Relaxed structures from a DFT study of F on As's site in GaAs (F-43m)

They can include metastable forms, forms that only their symmetry keeps from distorting, and reference structures, such as a clean host or a free molecule. Many lattices were held, and may come from another functional. Learned potentials proposed many of the starting structures, and made any amorphous part.

A supercell with the defect (107 As, 1 F and 108 Ga atoms, charge +2), relaxed in r2SCAN:
216
Lattice="0 0 -17.0037 17.0042 0 0 0 -17.0043 0" pbc="T T T"
Ga 11.325 -17.001 -16.997
Ga 14.133 -14.13 -16.979
Ga 11.321 -11.333 -16.996
Ga 16.991 -11.313 -16.99
Ga 2.836 -8.509 -17.001
Ga 8.5 -8.499 -17.001
Ga 14.156 -8.513 -17
Ga 5.672 -5.677 -16.996
Ga 11.332 -5.671 -17.001
Ga 16.986 -5.728 -16.983
Ga 8.51 -2.841 -16.999
Ga 16.713 -16.716 -16.715
As 4.153 -1.428 -15.685
As 7.075 -15.597 -15.589
As 12.743 -15.584 -15.583
As 1.448 -15.549 -15.558
As 4.254 -12.75 -15.584
As 9.91 -12.757 -15.586
As 15.58 -12.739 -15.58
As 1.417 -9.916 -15.581
As 7.085 -9.917 -15.586
As 12.741 -9.921 -15.582
As 4.249 -7.088 -15.588
As 9.915 -7.082 -15.585
As 15.569 -7.114 -15.568
As 1.371 -4.278 -15.583
As 12.749 -4.255 -15.58
As 7.079 -4.249 -15.592
As 15.555 -1.452 -15.553
As 9.917 -1.418 -15.584
Ga 5.668 -14.176 -14.17
Ga 11.324 -14.165 -14.16
Ga 2.835 -11.33 -14.167
Ga 8.499 -11.336 -14.168
Ga 14.156 -11.327 -14.155
Ga -0.002 -8.513 -14.154
Ga 5.671 -8.503 -14.167
Ga 11.328 -8.5 -14.164
Ga 2.841 -5.677 -14.165
Ga 8.497 -5.667 -14.167
Ga 14.165 -5.675 -14.164
Ga 5.62 -2.84 -14.217
Ga 11.329 -2.836 -14.167
Ga 2.831 -0.029 -14.157
Ga 8.495 -0.006 -14.168
Ga 14.135 -16.985 -14.134
Ga 16.98 -14.132 -14.134
Ga 0.011 -2.841 -14.133
As 4.248 -15.597 -12.763
As 9.912 -15.591 -12.752
As 7.082 -12.756 -12.756
As 4.252 -9.917 -12.753
As 9.916 -9.92 -12.752
As 1.414 -7.083 -12.753
As 7.084 -7.085 -12.753
As 9.916 -4.251 -12.753
As 4.245 -4.249 -12.759
As 7.053 -1.425 -12.785
As 15.583 -15.584 -12.743
As 12.747 -12.754 -12.748
As 1.422 -12.743 -12.742
As 15.582 -9.921 -12.741
As 12.749 -7.085 -12.748
As 15.582 -4.255 -12.749
As 1.415 -1.418 -12.738
As 12.743 -1.423 -12.742
Ga 11.328 -17.001 -11.327
Ga 16.998 -17.001 -11.324
Ga 2.834 -14.178 -11.339
Ga 8.501 -14.168 -11.336
Ga 14.161 -14.165 -11.324
Ga 5.67 -11.336 -11.339
Ga 11.332 -11.333 -11.332
Ga 16.998 -11.333 -11.321
Ga 2.836 -8.499 -11.338
Ga 8.502 -8.502 -11.336
Ga 14.166 -8.499 -11.327
Ga 0 -5.671 -11.331
Ga 5.671 -5.667 -11.341
Ga 11.333 -5.668 -11.331
Ga 2.838 -2.841 -11.327
Ga 8.489 -2.835 -11.349
Ga 14.169 -2.836 -11.328
Ga 5.67 -0.005 -11.343
As 1.417 -15.587 -9.919
As 7.086 -15.591 -9.926
As 12.752 -15.591 -9.913
As 4.252 -12.757 -9.928
As 9.919 -12.754 -9.919
As 15.586 -12.756 -9.91
As 1.417 -9.913 -9.919
As 7.086 -9.92 -9.922
As 12.752 -9.919 -9.916
As 4.252 -7.082 -9.923
As 9.919 -7.086 -9.919
As 15.586 -7.082 -9.914
As 1.417 -4.253 -9.918
As 7.085 -4.251 -9.922
As 12.753 -4.251 -9.915
As 4.254 -1.418 -9.921
As 9.919 -1.423 -9.919
As 15.585 -1.418 -9.916
Ga 2.841 -17.001 -8.513
Ga 8.511 -17.001 -8.51
Ga 0 -14.177 -8.498
Ga 5.678 -14.165 -8.514
Ga 11.337 -14.168 -8.501
Ga 2.841 -11.333 -8.516
Ga 8.506 -11.333 -8.505
Ga 14.168 -11.335 -8.498
Ga -0.001 -8.498 -8.499
Ga 5.673 -8.5 -8.51
Ga 11.337 -8.502 -8.501
Ga 2.836 -5.672 -8.506
Ga 8.507 -5.668 -8.506
Ga 14.169 -5.666 -8.496
Ga 5.672 -2.836 -8.509
Ga 11.351 -2.834 -8.488
Ga 17.002 -2.84 -8.508
Ga 14.169 -0.005 -8.495
As 4.255 -15.583 -7.095
As 9.925 -15.59 -7.086
As 15.589 -15.595 -7.076
As 7.09 -12.754 -7.09
As 12.755 -12.755 -7.083
As 1.411 -12.742 -7.096
As 4.255 -9.921 -7.097
As 9.922 -9.919 -7.086
As 15.586 -9.916 -7.085
As 1.421 -7.083 -7.083
As 7.09 -7.085 -7.09
As 12.754 -7.084 -7.084
As 4.258 -4.256 -7.09
As 9.923 -4.251 -7.085
As 15.594 -4.248 -7.077
As 1.42 -1.416 -7.098
As 7.097 -1.423 -7.096
As 12.785 -1.425 -7.053
Ga 5.705 -16.984 -5.704
Ga 8.514 -14.164 -5.677
Ga 14.17 -14.175 -5.668
Ga 2.858 -14.131 -5.704
Ga -0.001 -11.329 -5.671
Ga 5.682 -11.327 -5.682
Ga 11.34 -11.335 -5.67
Ga 2.837 -8.513 -5.683
Ga 8.511 -8.499 -5.672
Ga 14.168 -8.501 -5.669
Ga 5.674 -5.675 -5.673
Ga 11.342 -5.666 -5.669
Ga 16.998 -5.675 -5.67
Ga 2.826 -2.84 -5.705
Ga 8.51 -2.836 -5.67
Ga 0.002 -0.026 -5.68
Ga 11.343 -0.005 -5.669
Ga 14.219 -2.839 -5.619
As 7.095 -15.584 -4.255
As 1.385 -15.547 -4.28
As 9.928 -12.756 -4.252
As 4.258 -12.739 -4.258
As 15.583 -12.749 -4.255
As 1.417 -9.916 -4.257
As 7.097 -9.921 -4.255
As 12.753 -9.916 -4.252
As 4.27 -7.114 -4.269
As 9.924 -7.082 -4.252
As 1.466 -4.277 -4.254
As 7.09 -4.256 -4.257
As 4.288 -1.453 -4.286
As 9.922 -1.418 -4.253
As 12.762 -15.595 -4.249
As 15.589 -7.086 -4.249
As 12.761 -4.248 -4.244
As 15.685 -1.427 -4.153
Ga 3.124 -16.718 -3.126
Ga 5.703 -14.132 -2.858
Ga 2.855 -5.728 -2.852
Ga 8.514 -17.001 -2.84
Ga 11.339 -14.177 -2.834
Ga 0.014 -14.112 -2.82
Ga 2.847 -11.313 -2.847
Ga 8.516 -11.333 -2.84
Ga 14.167 -11.329 -2.835
Ga -0.001 -8.508 -2.835
Ga 5.684 -8.513 -2.835
Ga 11.339 -8.498 -2.834
Ga 8.507 -5.671 -2.834
Ga 14.168 -5.675 -2.839
Ga 0.059 -2.973 -2.775
Ga 5.706 -2.841 -2.824
Ga 11.329 -2.84 -2.836
Ga 14.158 -0.026 -2.831
As 4.256 -4.278 -1.463
As 4.279 -15.55 -1.387
As 9.919 -15.587 -1.417
As 15.557 -15.546 -1.449
As 1.416 -12.709 -1.417
As 7.096 -12.743 -1.412
As 12.741 -12.741 -1.423
As 4.257 -9.916 -1.417
As 9.918 -9.913 -1.417
As 15.581 -9.916 -1.417
As 1.417 -7.097 -1.417
As 7.084 -7.083 -1.42
As 12.754 -7.083 -1.413
As 9.919 -4.253 -1.417
As 15.585 -4.277 -1.368
F 1.419 -2.221 -1.414
As 7.1 -1.417 -1.419
As 12.739 -1.417 -1.414
Ga 2.776 -2.973 -0.059
Ga 8.498 -14.178 0.001
Ga 2.819 -14.114 -0.014
Ga 5.67 -11.33 0.001
Ga 14.134 -2.839 -0.008
Ga 5.68 -0.028 -0.003
